Relaxed structures from a DFT study of an N vacancy near the interface of Si4O5N2 on Si(001)

They can include metastable forms and reference structures, such as a clean host or a free molecule. Learned potentials proposed many of the starting structures, and made any amorphous part.

A periodic cell (H6N21O54Si154, charge -1), relaxed in r2SCAN:
235
Lattice="11.5491 0 0 0 11.5491 0 -0.5436 -0.5228 28.8671" pbc="T T T"
O 10.914 7.298 0.143
O 3.323 11.344 0.332
O 0.418 11.367 0.296
Si 9.31 3.843 0.54
Si 10.323 11.417 0.514
O 5.154 6.044 0.584
Si 4.966 11.275 0.63
Si 2.191 3.58 0.667
Si 4.58 7.556 0.653
Si 5.191 3.298 0.827
Si 9.482 7.463 1.001
Si 2.286 7.607 1.026
Si 1.865 11.371 1.125
Si 9.594 1.803 1.802
O 5.587 8.093 1.819
Si 5.496 5.255 2.025
Si 1.819 5.546 2.033
Si 9.593 9.587 1.971
Si 5.517 1.477 2.131
Si 1.863 1.845 2.238
Si 9.422 5.52 2.205
Si 5.573 9.682 2.276
Si 1.851 9.446 2.386
Si 7.623 1.742 3.249
Si 11.384 1.878 3.412
Si 7.431 5.617 3.392
Si 11.436 5.579 3.429
Si 7.655 9.669 3.383
Si 3.688 5.584 3.503
Si 11.379 9.473 3.523
Si 3.733 1.747 3.626
Si 3.733 9.591 3.733
Si 7.548 3.671 4.718
Si 7.553 7.623 4.688
Si 11.414 -0.079 4.785
Si 7.639 -0.042 4.801
Si 11.408 7.519 4.817
Si 3.752 3.709 4.908
Si 11.427 3.723 4.856
Si 3.753 7.538 4.867
Si 3.698 -0.077 5.045
Si 9.459 7.557 6.13
Si 1.729 -0.089 6.25
Si 5.723 -0.089 6.201
Si 9.529 -0.079 6.185
Si 1.803 3.705 6.228
Si 5.705 3.699 6.2
Si 9.465 3.725 6.152
Si 1.798 7.561 6.185
Si 5.702 7.583 6.17
Si 5.721 5.653 7.534
Si 9.48 5.653 7.528
Si 1.793 9.505 7.536
Si 5.702 9.52 7.526
Si 9.511 9.508 7.499
Si 1.798 1.807 7.608
Si 5.706 1.798 7.576
Si 9.521 1.821 7.56
Si 1.816 5.652 7.566
Si -0.114 1.809 8.946
Si 3.769 1.787 8.903
Si 7.612 1.791 8.936
Si -0.126 5.662 8.904
Si 3.777 5.664 8.897
Si 7.602 5.661 8.938
Si -0.117 9.519 8.885
Si 3.754 9.548 8.858
Si 7.611 9.526 8.9
Si 3.784 3.707 10.242
Si -0.097 7.619 10.242
Si 3.791 7.638 10.217
Si -0.094 -0.13 10.299
Si 3.78 -0.114 10.285
Si 7.613 -0.123 10.315
Si -0.097 3.731 10.274
Si 7.604 3.715 10.267
Si 7.617 7.617 10.262
Si 1.864 3.699 11.597
Si 5.688 3.71 11.631
Si 9.523 3.689 11.606
Si 1.865 7.638 11.562
Si 5.691 7.681 11.617
Si 9.547 7.664 11.606
Si 1.863 -0.113 11.652
Si 5.682 -0.122 11.692
Si 9.544 -0.139 11.678
Si 1.938 5.679 12.839
Si 9.58 5.674 12.81
Si 5.699 5.706 12.865
Si 1.833 1.807 13.04
Si 9.526 1.794 13.027
Si 1.893 9.511 13.016
Si 5.702 1.811 13.057
Si 5.762 9.539 13.116
Si 9.473 9.525 13.09
Si -0.009 5.619 14.079
Si 7.667 5.776 14.106
Si 3.815 5.699 14.269
Si -0.062 9.527 14.328
Si -0.115 1.794 14.413
Si 3.765 1.828 14.418
Si 7.636 1.812 14.439
Si 3.8 9.46 14.452
Si 7.624 9.781 14.601
Si 7.699 3.909 15.483
Si 0.027 7.486 15.451
Si 7.667 7.632 15.549
Si 0.016 3.831 15.618
Si 3.715 -0.128 15.75
Si 3.802 3.828 15.708
Si -0.19 -0.162 15.775
Si 3.861 7.498 15.835
Si 7.598 0.418 16.417
Si 9.622 4.639 16.623
Si 9.648 7.047 16.65
Si 5.827 4.448 16.75
Si 5.92 6.801 16.887
Si 1.806 6.899 16.862
Si 1.749 0.163 16.996
Si 1.891 4.391 16.997
H 1.8 1.656 17.06
Si 5.426 -0.101 17.343
O 7.637 1.899 17.391
Si 9.66 -0.155 17.464
O 1.392 7.794 18.186
O 5.174 10.046 18.226
O 6.098 3.88 18.299
O 9.799 4.48 18.277
O 9.664 9.993 18.324
N 9.798 7.334 18.392
N 5.274 1.282 18.466
Si 6.627 2.365 18.536
O 1.953 3.639 18.474
O 6.315 6.885 18.485
O 10.083 1.004 18.575
Si 9.903 5.812 19.213
Si 1.735 -0.132 19.336
Si 9.433 8.75 19.335
Si 4.32 9.858 19.618
Si 1.719 8.309 19.674
O 3.332 8.569 19.679
N 3.402 -0.223 19.766
Si 4.315 1.237 19.866
N 0.914 1.418 19.901
Si 7.167 7.003 19.854
N 7.814 8.621 19.906
Si 10.743 1.229 20.046
O 7.264 2.212 20.016
Si 1.765 2.989 19.961
N 1.062 9.915 19.99
N 8.49 5.894 20.198
N 3.299 2.488 20.618
O 1.199 7.056 20.641
O 7.451 -0.34 20.748
Si 0.181 5.705 20.709
O 10.339 8.889 20.737
O 1.047 4.26 20.781
O 5.398 9.6 20.797
O 10.511 -0.107 20.937
O 10.03 2.405 20.916
H 6.166 6.837 20.913
Si 7.012 9.673 20.987
Si 6.912 1.136 21.193
Si -0.175 10.098 21.162
N 5.227 1.136 21.378
Si 8.922 5.579 21.808
Si 3.748 1.617 22.125
N 10.652 5.812 22.087
H 2.765 0.535 22.177
Si 9.137 2.595 22.272
O 8.523 4.085 22.278
O 7.862 1.596 22.423
O 7.353 9.202 22.522
O 0.524 10.296 22.641
O 7.995 6.587 22.664
Si 7.186 7.806 23.322
O 5.586 7.476 23.373
O 10.055 2.387 23.576
H 1.506 5.192 23.647
O 3.858 2.069 23.691
Si 10.915 6.153 23.742
O 10.709 7.756 24.032
Si 0.979 10.85 24.128
H 7.045 4.393 24.347
N 0.832 5.492 24.339
O 2.475 -0.091 24.41
O 3.181 8.091 24.359
O 9.64 5.522 24.538
O 0.006 0.512 24.56
Si 4.671 7.536 24.702
Si 3.53 1.036 24.945
Si 10.47 1.64 24.935
N 7.788 7.763 24.933
N 0.84 9.457 25.116
N 7.08 4.957 25.184
Si 8.346 6.099 25.332
Si 10.86 8.741 25.315
O 4.888 0.288 25.423
O 4.577 6.046 25.38
O 9.755 9.908 25.44
Si 2.161 8.502 25.575
O 9.216 0.922 25.667
N 5.34 8.65 25.828
O -0.488 2.749 25.945
Si 1.335 5.562 25.985
Si 7.023 8.848 26.046
N 7.253 10.569 26.029
O 3.001 1.939 26.181
Si 5.706 5.161 26.177
O 1.832 7.076 26.281
Si 8.885 11.008 26.268
O 2.462 4.475 26.406
Si 5.916 -0.056 26.649
O 10.866 7.885 26.682
O 2.921 9.414 26.664
N 5.075 3.684 26.796
Si 3.385 3.293 27.027
N -0.026 5.244 26.989
N 8.829 6.171 26.96
Si 4.419 9.139 27.177
O 6.485 1.322 27.292
Si -0.4 3.594 27.314
O 6.264 6.056 27.425
Si 10.43 6.5 27.41
O 7.415 8.401 27.566
Si 6.064 2.769 27.929
N 5.086 10.569 27.877
O 9.214 10.97 27.859
Si 7.596 6.817 27.966
O 0.701 2.853 28.225
O 9.839 3.545 28.222
O 4.351 7.923 28.222
O 7.403 3.469 28.509
H 1.206 7.327 28.545
N 3.181 3.005 28.742

A periodic cell (H6N21O54Si154, charge +1), relaxed in HSE06:
235
Lattice="11.5491 0 0 0 11.5491 0 -0.5436 -0.5228 28.8671" pbc="T T T"
O 10.913 7.268 0.131
O 3.307 11.327 0.34
O 0.403 11.361 0.324
Si 10.311 11.412 0.518
Si 9.302 3.826 0.558
O 5.164 6.041 0.614
Si 4.948 11.25 0.619
Si 2.191 3.577 0.666
Si 4.584 7.547 0.674
Si 5.176 3.3 0.825
Si 9.48 7.444 0.975
Si 2.285 7.597 1.035
Si 1.854 11.362 1.135
Si 9.585 1.79 1.826
O 5.56 8.086 1.862
Si 5.481 5.247 2.048
Si 1.811 5.54 2.046
Si 9.58 9.571 1.967
Si 5.491 1.467 2.13
Si 1.858 1.84 2.246
Si 9.4 5.52 2.213
Si 5.549 9.678 2.292
Si 1.837 9.436 2.395
Si 7.599 1.736 3.257
Si 11.378 1.871 3.429
Si 7.415 5.619 3.412
Si 11.418 5.58 3.436
Si 7.641 9.665 3.386
Si 3.669 5.584 3.522
Si 11.36 9.467 3.53
Si 3.717 1.739 3.643
Si 3.71 9.59 3.752
Si 7.527 3.668 4.727
Si 7.529 7.629 4.703
Si 7.616 -0.048 4.811
Si 11.387 7.517 4.831
Si 11.398 11.46 4.802
Si 3.73 3.708 4.923
Si 11.407 3.725 4.866
Si 3.729 7.539 4.887
Si 3.67 -0.083 5.072
Si 9.434 7.563 6.144
Si 5.701 -0.091 6.219
Si 9.506 -0.079 6.197
Si 1.778 3.713 6.243
Si 5.684 3.705 6.212
Si 9.442 3.729 6.16
Si 1.773 7.564 6.208
Si 5.678 7.591 6.191
Si 1.701 -0.1 6.287
Si 5.692 5.66 7.549
Si 9.454 5.658 7.538
Si 9.482 9.51 7.52
Si 1.767 1.815 7.62
Si 5.679 1.803 7.585
Si 9.495 1.827 7.567
Si 1.788 5.659 7.592
Si 1.764 9.489 7.588
Si 5.672 9.524 7.557
Si 3.739 1.804 8.908
Si 7.585 1.801 8.943
Si -0.163 5.668 8.926
Si 3.753 5.672 8.92
Si 7.574 5.668 8.95
Si -0.167 9.521 8.931
Si 7.583 9.538 8.929
Si 3.736 9.554 8.911
Si -0.147 1.821 8.955
Si -0.127 -0.107 10.316
Si 3.729 -0.079 10.305
Si 7.579 -0.102 10.334
Si -0.124 3.739 10.29
Si 3.75 3.717 10.259
Si 7.573 3.725 10.275
Si -0.141 7.608 10.293
Si 3.76 7.628 10.268
Si 7.583 7.615 10.288
Si 1.832 3.716 11.615
Si 5.664 3.705 11.638
Si 9.486 3.672 11.613
Si 1.823 7.662 11.602
Si 1.814 -0.062 11.682
Si 5.637 -0.067 11.693
Si 9.512 -0.095 11.692
Si 5.687 7.683 11.675
Si 9.474 7.659 11.677
Si 9.613 5.601 12.886
Si 1.912 5.693 12.852
Si 5.646 5.65 12.94
Si 1.854 9.558 13.027
Si 5.653 1.845 13.097
Si 9.508 1.821 13.074
Si 1.776 1.857 13.087
Si 5.655 9.595 13.101
Si 9.481 9.569 13.098
Si 7.664 6.054 13.999
Si 0.012 5.63 14.163
Si 3.747 5.729 14.321
Si 3.712 1.862 14.446
Si -0.078 9.588 14.362
Si 7.603 1.807 14.46
Si -0.162 1.875 14.496
Si 3.737 9.513 14.485
Si 7.559 9.769 14.498
Si 0.032 7.537 15.456
Si 7.588 7.723 15.578
Si 3.688 3.855 15.735
Si -0.207 -0.102 15.813
Si 3.687 -0.076 15.787
Si -0.069 3.907 15.774
Si 3.791 7.548 15.847
Si 7.57 0.022 16.114
Si 7.663 3.47 16.125
Si 9.606 7.191 16.586
Si 9.509 4.798 16.7
Si 5.662 4.499 16.815
Si 5.835 6.847 16.882
Si 1.764 6.926 16.921
Si 1.728 0.213 17.035
H 1.779 1.71 17.078
Si 1.837 4.438 17.096
Si 5.455 -0.063 17.326
O 7.681 2.397 17.43
Si 9.62 -0.09 17.467
O 1.361 7.836 18.219
O 5.237 10.082 18.197
N 9.682 7.452 18.312
O 9.568 10.082 18.338
N 5.361 1.305 18.448
O 5.86 3.971 18.403
O 6.325 6.96 18.434
O 10.059 1.08 18.552
Si 6.576 2.52 18.603
O 1.966 3.695 18.556
Si 9.653 5.808 18.838
Si 9.392 8.813 19.337
Si 1.762 -0.114 19.365
O 11.114 5.396 19.419
O 3.377 8.586 19.607
Si 4.36 9.875 19.579
N 3.448 -0.207 19.699
Si 1.768 8.324 19.701
Si 7.142 7.023 19.838
Si 4.374 1.23 19.855
N 0.945 1.438 19.908
N 7.802 8.628 19.946
Si 10.768 1.254 20.027
O 7.282 2.255 20.019
Si 1.835 2.992 20.029
N 1.122 9.929 20.03
N 8.455 5.854 20.059
N 3.365 2.454 20.617
O 1.311 7.045 20.662
O 10.362 8.918 20.684
O 7.49 -0.327 20.752
Si 0.387 5.659 20.796
O 5.407 9.634 20.778
O 10.533 -0.101 20.867
O 10.072 2.421 20.908
H 6.116 6.807 20.859
O 1.245 4.243 20.966
Si 7.011 9.7 21.017
Si 6.958 1.15 21.192
Si -0.159 10.116 21.157
N 5.28 1.115 21.356
Si 8.97 5.604 21.687
N 10.696 5.843 21.999
H 2.848 0.472 22.149
Si 3.806 1.576 22.125
O 8.578 4.121 22.189
Si 9.177 2.63 22.265
O 7.901 1.634 22.406
O 8.045 6.663 22.49
O 7.323 9.229 22.544
O 0.493 10.322 22.641
O 5.612 7.429 23.345
Si 7.203 7.789 23.282
O 10.071 2.408 23.579
O 3.899 2.032 23.68
H 1.223 4.723 23.696
Si 10.916 6.143 23.691
O 10.76 7.727 24.048
Si 0.972 10.857 24.134
H 7.045 4.359 24.331
N 0.815 5.44 24.279
O 3.212 8.077 24.327
O 2.467 -0.081 24.383
O 9.599 5.52 24.418
O 0.003 0.519 24.564
Si 4.692 7.504 24.676
Si 3.544 1.012 24.941
Si 10.457 1.634 24.94
N 7.803 7.73 24.886
N 0.857 9.453 25.1
N 7.086 4.935 25.159
Si 8.354 6.072 25.296
Si 10.885 8.726 25.327
O 4.883 0.239 25.419
O 4.595 6.022 25.362
Si 2.177 8.474 25.531
O 9.767 9.882 25.454
O 9.203 0.892 25.64
N 5.357 8.61 25.815
Si 1.323 5.52 25.931
O 11.022 2.734 25.969
Si 7.039 8.818 26.013
N 7.256 10.541 26.027
O 3.023 1.922 26.169
Si 5.718 5.137 26.161
O 1.793 7.043 26.188
Si 8.887 10.986 26.268
O 2.452 4.439 26.356
Si 5.909 -0.094 26.648
O 10.885 7.878 26.694
O 2.934 9.339 26.655
N 5.08 3.67 26.795
N 8.857 6.146 26.915
Si 3.386 3.283 27.011
N -0.016 5.223 26.977
Si 4.435 9.089 27.169
O 6.45 1.29 27.295
Si -0.409 3.586 27.332
O 6.29 6.019 27.41
Si 10.448 6.483 27.396
O 7.448 8.365 27.523
Si 6.056 2.744 27.927
Si 7.623 6.787 27.924
N 5.079 10.529 27.876
O 9.214 10.977 27.861
O 0.694 2.842 28.236
O 4.378 7.898 28.242
O 9.851 3.562 28.271
O 7.406 3.41 28.515
H 1.214 7.302 28.547
N 3.175 3.014 28.733

A periodic cell (H6N21O54Si154, charge +1), relaxed in HSE06:
235
Lattice="11.5491 0 0 0 11.5491 0 -0.5436 -0.5228 28.8671" pbc="T T T"
O 10.911 7.26 0.133
O 3.302 11.325 0.338
O 0.396 11.36 0.327
Si 10.304 11.41 0.519
Si 9.3 3.821 0.561
O 5.161 6.037 0.617
Si 4.942 11.246 0.622
Si 2.197 3.571 0.67
Si 4.58 7.543 0.679
Si 5.179 3.296 0.826
Si 9.477 7.437 0.979
Si 2.279 7.595 1.036
Si 1.849 11.36 1.136
Si 9.57 1.786 1.828
O 5.548 8.081 1.873
Si 1.805 5.537 2.047
Si 9.565 9.568 1.967
Si 5.483 1.464 2.132
Si 5.474 5.243 2.053
Si 1.85 1.838 2.248
Si 9.39 5.513 2.218
Si 5.536 9.675 2.3
Si 1.825 9.434 2.396
Si 7.584 1.733 3.267
Si 11.363 1.874 3.425
Si 7.404 5.615 3.421
Si 11.408 5.576 3.438
Si 7.625 9.664 3.395
Si 3.658 5.582 3.526
Si 11.346 9.467 3.53
Si 3.709 1.74 3.643
Si 3.695 9.59 3.756
Si 7.506 3.665 4.74
Si 7.507 7.627 4.713
Si 11.372 -0.083 4.797
Si 7.589 -0.049 4.826
Si 11.366 7.516 4.831
Si 3.711 3.706 4.926
Si 11.388 3.722 4.87
Si 3.708 7.538 4.891
Si 3.65 -0.078 5.069
Si 9.415 7.562 6.149
Si 5.666 -0.092 6.238
Si 9.484 -0.077 6.202
Si 1.758 3.711 6.247
Si 5.656 3.702 6.224
Si 9.423 3.727 6.169
Si 1.748 7.566 6.208
Si 5.651 7.588 6.201
Si 1.677 -0.085 6.272
Si 9.429 5.658 7.547
Si 9.455 9.512 7.523
Si 1.737 1.815 7.628
Si 5.637 1.805 7.607
Si 9.465 1.826 7.579
Si 1.759 5.657 7.592
Si 5.658 5.657 7.562
Si 1.729 9.512 7.562
Si 5.627 9.518 7.574
Si 3.692 1.808 8.942
Si 3.712 5.671 8.931
Si 11.364 5.669 8.932
Si 3.667 9.549 8.912
Si 7.551 9.536 8.927
Si 11.37 9.533 8.918
Si 7.549 1.803 8.953
Si 11.375 1.824 8.968
Si 7.545 5.667 8.956
Si -0.16 -0.108 10.327
Si 3.689 -0.094 10.323
Si 7.542 -0.107 10.336
Si -0.165 3.741 10.306
Si 3.695 3.73 10.296
Si 7.532 3.726 10.287
Si -0.158 7.629 10.274
Si 3.678 7.63 10.275
Si 7.543 7.622 10.284
Si 9.447 3.689 11.627
Si 5.606 7.697 11.627
Si 9.476 7.66 11.622
Si 1.775 -0.082 11.705
Si 5.606 -0.074 11.707
Si 9.471 -0.084 11.7
Si 1.767 3.72 11.667
Si 5.621 3.732 11.656
Si 1.755 7.606 11.665
Si 9.49 5.671 12.832
Si 5.558 5.736 12.879
Si 1.751 5.649 13.006
Si 1.745 1.837 13.109
Si 5.624 1.845 13.093
Si 9.454 1.828 13.091
Si 1.845 9.53 13.051
Si 9.455 9.548 13.062
Si 5.626 9.574 13.106
Si 7.554 5.807 14.061
Si -0.258 5.497 14.29
Si 3.707 5.712 14.326
Si -0.12 9.539 14.338
Si -0.2 1.818 14.501
Si 7.55 1.844 14.495
Si 3.694 1.862 14.455
Si 3.73 9.513 14.523
Si 7.565 9.702 14.502
Si 7.472 3.999 15.463
Si 0 7.482 15.473
Si 7.523 7.605 15.571
Si -0.179 -0.169 15.801
Si 3.736 -0.059 15.819
Si 3.641 3.847 15.759
Si -0.29 3.733 15.939
Si 3.77 7.525 15.861
Si 7.62 0.014 16.088
Si 9.586 7.589 16.635
Si 5.639 4.476 16.833
Si 1.748 6.899 16.929
Si 1.75 0.196 17.029
Si 5.784 6.827 16.955
H 1.736 1.695 17.056
Si 9.112 3.996 17.105
Si 1.74 4.386 17.085
Si 5.562 -0.031 17.326
Si 9.678 -0.144 17.459
O 8.269 2.72 17.845
O 1.353 7.863 18.198
O 5.344 10.102 18.185
N 9.655 7.404 18.318
O 9.582 9.966 18.262
O 6.022 3.957 18.377
N 5.618 1.337 18.456
O 1.985 3.678 18.549
O 6.27 6.99 18.506
O 10.166 0.956 18.585
Si 6.854 2.588 18.66
Si 9.593 5.736 18.808
Si 1.835 -0.093 19.359
O 11.078 5.374 19.386
Si 9.409 8.778 19.377
O 3.418 8.621 19.541
Si 4.424 9.902 19.535
N 3.547 -0.149 19.613
Si 1.811 8.336 19.671
Si 4.508 1.28 19.817
N 1.004 1.432 19.939
Si 7.127 7.025 19.882
Si 1.885 2.991 20.024
N 7.829 8.619 19.987
N 1.198 9.945 20.04
Si 10.833 1.216 20.065
N 8.439 5.847 20.069
O 7.332 2.317 20.166
N 3.438 2.47 20.583
O 1.331 7.038 20.607
O 10.431 8.904 20.663
O 7.536 -0.322 20.789
Si 0.388 5.657 20.753
O 5.434 9.646 20.766
O 10.587 -0.125 20.922
O 10.102 2.386 20.911
O 1.26 4.249 20.935
H 6.122 6.822 20.924
Si 7.032 9.709 21.042
Si -0.086 10.098 21.169
Si 7.003 1.148 21.264
N 5.324 1.103 21.365
Si 8.986 5.597 21.691
N 10.715 5.851 21.977
H 2.855 0.472 22.094
Si 3.834 1.562 22.092
O 8.621 4.105 22.187
Si 9.219 2.614 22.28
O 7.955 1.606 22.483
O 8.059 6.658 22.492
O 7.326 9.226 22.565
O 0.554 10.276 22.653
O 5.622 7.419 23.349
Si 7.212 7.778 23.292
O 10.137 2.413 23.58
O 3.91 2.008 23.652
H 1.243 4.727 23.691
Si 10.933 6.145 23.679
O 10.776 7.728 24.037
Si 1.003 10.835 24.147
H 7.06 4.338 24.335
N 0.825 5.437 24.276
O 3.22 8.064 24.335
O 2.498 -0.1 24.374
O 9.612 5.521 24.404
O 0.028 0.498 24.558
Si 4.702 7.493 24.683
Si 3.566 1.003 24.928
Si 10.487 1.618 24.941
N 7.814 7.719 24.891
N 0.871 9.44 25.118
N 7.097 4.925 25.155
Si 8.367 6.06 25.295
Si 10.895 8.716 25.329
O 4.905 0.236 25.413
O 4.605 6.008 25.361
Si 2.189 8.457 25.545
O 9.777 9.87 25.455
O 9.221 0.878 25.619
N 5.368 8.599 25.819
Si 1.327 5.506 25.932
O 11.04 2.711 25.981
Si 7.05 8.809 26.018
N 7.266 10.532 26.028
O 3.037 1.915 26.151
Si 5.728 5.124 26.159
O 1.803 7.025 26.197
O 2.457 4.424 26.349
Si 8.898 10.979 26.264
Si 5.92 -0.102 26.652
O 10.89 7.857 26.688
O 2.946 9.325 26.664
N 5.088 3.658 26.791
N 8.864 6.129 26.915
Si 3.393 3.271 27.007
N -0.012 5.207 26.978
Si 4.448 9.08 27.177
O 6.46 1.282 27.299
Si -0.403 3.571 27.34
O 6.296 6.009 27.406
Si 10.453 6.467 27.4
O 7.46 8.353 27.525
Si 6.062 2.737 27.929
Si 7.63 6.773 27.924
N 5.084 10.524 27.878
O 9.22 10.982 27.856
O 0.7 2.829 28.241
O 4.393 7.889 28.248
O 9.857 3.551 28.278
O 7.411 3.411 28.507
H 1.209 7.3 28.548
N 3.179 3.005 28.728

A periodic cell (H6N21O54Si154, net moment 1 μB), relaxed in HSE06:
235
Lattice="11.5491 0 0 0 11.5491 0 -0.5436 -0.5228 28.8671" pbc="T T T"
O 10.914 7.274 0.132
O 3.307 11.331 0.337
O 0.403 11.366 0.321
Si 10.311 11.415 0.52
Si 9.304 3.829 0.557
O 5.161 6.044 0.611
Si 4.947 11.255 0.621
Si 2.193 3.58 0.664
Si 4.582 7.551 0.673
Si 5.178 3.305 0.825
Si 9.481 7.449 0.979
Si 2.284 7.602 1.038
Si 1.854 11.367 1.135
Si 9.584 1.795 1.825
O 5.565 8.091 1.853
Si 5.48 5.252 2.048
Si 1.811 5.543 2.046
Si 9.578 9.575 1.969
Si 5.492 1.472 2.128
Si 1.857 1.845 2.244
Si 9.4 5.522 2.213
Si 5.549 9.681 2.292
Si 1.836 9.441 2.397
Si 7.598 1.741 3.257
Si 11.376 1.877 3.426
Si 7.414 5.622 3.413
Si 11.418 5.582 3.437
Si 7.639 9.669 3.389
Si 3.669 5.587 3.523
Si 11.359 9.471 3.531
Si 3.719 1.744 3.64
Si 3.711 9.593 3.751
Si 7.525 3.672 4.73
Si 7.527 7.631 4.706
Si 11.394 -0.082 4.8
Si 7.614 -0.042 4.813
Si 11.384 7.521 4.832
Si 3.729 3.71 4.924
Si 11.405 3.728 4.867
Si 3.727 7.543 4.889
Si 3.671 -0.077 5.068
Si 9.432 7.565 6.147
Si 5.699 -0.087 6.221
Si 9.503 -0.075 6.199
Si 1.776 3.715 6.243
Si 5.681 3.707 6.215
Si 9.44 3.731 6.163
Si 1.77 7.569 6.208
Si 5.675 7.593 6.194
Si 1.699 -0.092 6.278
Si 9.45 5.66 7.543
Si 9.478 9.515 7.522
Si 1.761 1.816 7.621
Si 5.676 1.805 7.59
Si 9.49 1.829 7.571
Si 1.784 5.661 7.59
Si 5.689 5.662 7.554
Si 1.759 9.503 7.577
Si 5.669 9.528 7.56
Si 3.733 1.805 8.91
Si -0.164 5.672 8.926
Si 3.745 5.676 8.92
Si -0.163 9.525 8.924
Si 7.581 9.534 8.934
Si 3.724 9.558 8.903
Si -0.151 1.824 8.96
Si 7.581 1.805 8.95
Si 7.571 5.669 8.957
Si -0.134 -0.108 10.319
Si 3.727 -0.08 10.308
Si 7.577 -0.103 10.336
Si -0.135 3.743 10.295
Si 3.743 3.718 10.259
Si 7.568 3.726 10.287
Si -0.149 7.618 10.286
Si 3.754 7.639 10.261
Si 7.581 7.617 10.296
Si 1.824 3.722 11.616
Si 5.649 3.719 11.642
Si 9.484 3.697 11.629
Si 1.816 7.657 11.595
Si 1.811 -0.063 11.684
Si 5.636 -0.075 11.7
Si 9.506 -0.1 11.702
Si 9.488 7.637 11.672
Si 5.667 7.663 11.665
Si 9.54 5.633 12.904
Si 1.885 5.695 12.862
Si 5.653 5.672 12.931
Si 1.85 9.552 13.025
Si 5.654 1.847 13.091
Si 9.497 1.828 13.072
Si 1.772 1.859 13.087
Si 9.477 9.549 13.089
Si 5.657 9.574 13.094
Si -0.036 5.62 14.148
Si 7.613 5.734 14.188
Si 3.747 5.719 14.296
Si 3.713 1.863 14.443
Si -0.084 9.576 14.357
Si 7.596 1.805 14.47
Si -0.17 1.876 14.495
Si 3.738 9.498 14.477
Si 7.559 9.688 14.506
Si 0.02 7.525 15.454
Si 7.581 7.616 15.549
Si 3.693 3.86 15.73
Si -0.209 -0.108 15.804
Si 3.69 -0.086 15.775
Si -0.075 3.909 15.773
Si 3.795 7.53 15.84
Si 7.572 -0.012 16.091
Si 7.646 3.53 16.077
Si 9.6 7.176 16.589
Si 9.511 4.79 16.729
Si 5.656 4.507 16.835
Si 5.835 6.849 16.906
Si 1.764 6.924 16.907
Si 1.73 0.209 17.022
H 1.783 1.704 17.077
Si 1.837 4.436 17.081
Si 5.463 -0.077 17.311
O 7.674 2.414 17.39
Si 9.616 -0.095 17.458
O 1.37 7.828 18.22
O 5.238 10.074 18.196
N 9.687 7.448 18.32
O 9.576 10.084 18.347
N 5.371 1.292 18.436
O 5.841 3.954 18.419
O 10.057 1.076 18.548
O 6.28 6.972 18.477
Si 6.588 2.513 18.572
O 1.964 3.701 18.554
Si 9.657 5.802 18.841
Si 9.399 8.809 19.335
Si 1.767 -0.114 19.351
O 11.118 5.399 19.435
O 3.381 8.588 19.619
Si 4.364 9.876 19.576
N 3.452 -0.206 19.697
Si 1.772 8.323 19.696
Si 4.383 1.231 19.837
Si 7.141 7.027 19.848
N 0.949 1.44 19.901
Si 10.772 1.255 20.016
O 7.3 2.242 19.991
Si 1.839 2.995 20.02
N 7.809 8.629 19.952
N 1.127 9.93 20.025
N 8.457 5.859 20.069
N 3.369 2.452 20.607
O 1.319 7.05 20.671
O 10.365 8.92 20.689
O 7.501 -0.328 20.756
Si 0.397 5.661 20.8
O 5.411 9.641 20.779
O 10.541 -0.094 20.87
O 10.081 2.424 20.903
H 6.142 6.818 20.898
O 1.257 4.244 20.972
Si 7.016 9.701 21.015
Si -0.154 10.119 21.149
Si 6.967 1.153 21.171
N 5.29 1.121 21.342
Si 8.978 5.608 21.687
N 10.705 5.844 22.006
H 2.864 0.467 22.146
Si 3.816 1.576 22.108
O 8.59 4.125 22.196
Si 9.182 2.631 22.255
O 7.902 1.642 22.393
O 8.062 6.659 22.515
O 7.324 9.23 22.547
O 0.498 10.325 22.638
O 5.618 7.429 23.35
Si 7.21 7.791 23.282
O 10.071 2.404 23.574
O 3.906 2.033 23.668
H 1.253 4.756 23.687
Si 10.92 6.146 23.693
O 10.76 7.731 24.051
Si 0.974 10.86 24.128
H 7.052 4.367 24.332
N 0.823 5.448 24.284
O 3.215 8.078 24.328
O 2.47 -0.076 24.38
O 9.613 5.521 24.436
O 0.005 0.52 24.567
Si 4.696 7.507 24.677
Si 3.548 1.018 24.93
Si 10.459 1.637 24.936
N 7.805 7.736 24.891
N 0.86 9.457 25.098
N 7.091 4.941 25.161
Si 8.36 6.079 25.298
Si 10.887 8.73 25.327
O 4.885 0.244 25.416
O 4.599 6.026 25.365
Si 2.18 8.479 25.531
O 9.77 9.886 25.456
O 9.206 0.896 25.641
N 5.358 8.615 25.815
Si 1.327 5.527 25.934
O 11.023 2.739 25.965
Si 7.04 8.823 26.015
N 7.257 10.546 26.028
O 3.027 1.931 26.158
Si 5.723 5.142 26.163
O 1.798 7.049 26.194
Si 8.889 10.99 26.269
O 2.457 4.447 26.359
Si 5.909 -0.09 26.647
O 10.889 7.883 26.695
O 2.937 9.348 26.651
N 5.084 3.675 26.793
N 8.858 6.154 26.919
Si 3.39 3.287 27.009
N -0.015 5.228 26.977
Si 4.435 9.095 27.17
O 6.45 1.295 27.293
Si -0.407 3.59 27.329
O 6.293 6.024 27.412
Si 10.45 6.488 27.398
O 7.446 8.371 27.527
Si 6.058 2.749 27.928
Si 7.625 6.793 27.928
N 5.079 10.533 27.875
O 9.215 10.981 27.861
O 0.698 2.846 28.23
O 4.373 7.9 28.237
O 9.853 3.565 28.268
O 7.41 3.414 28.509
H 1.216 7.306 28.549
N 3.177 3.015 28.729
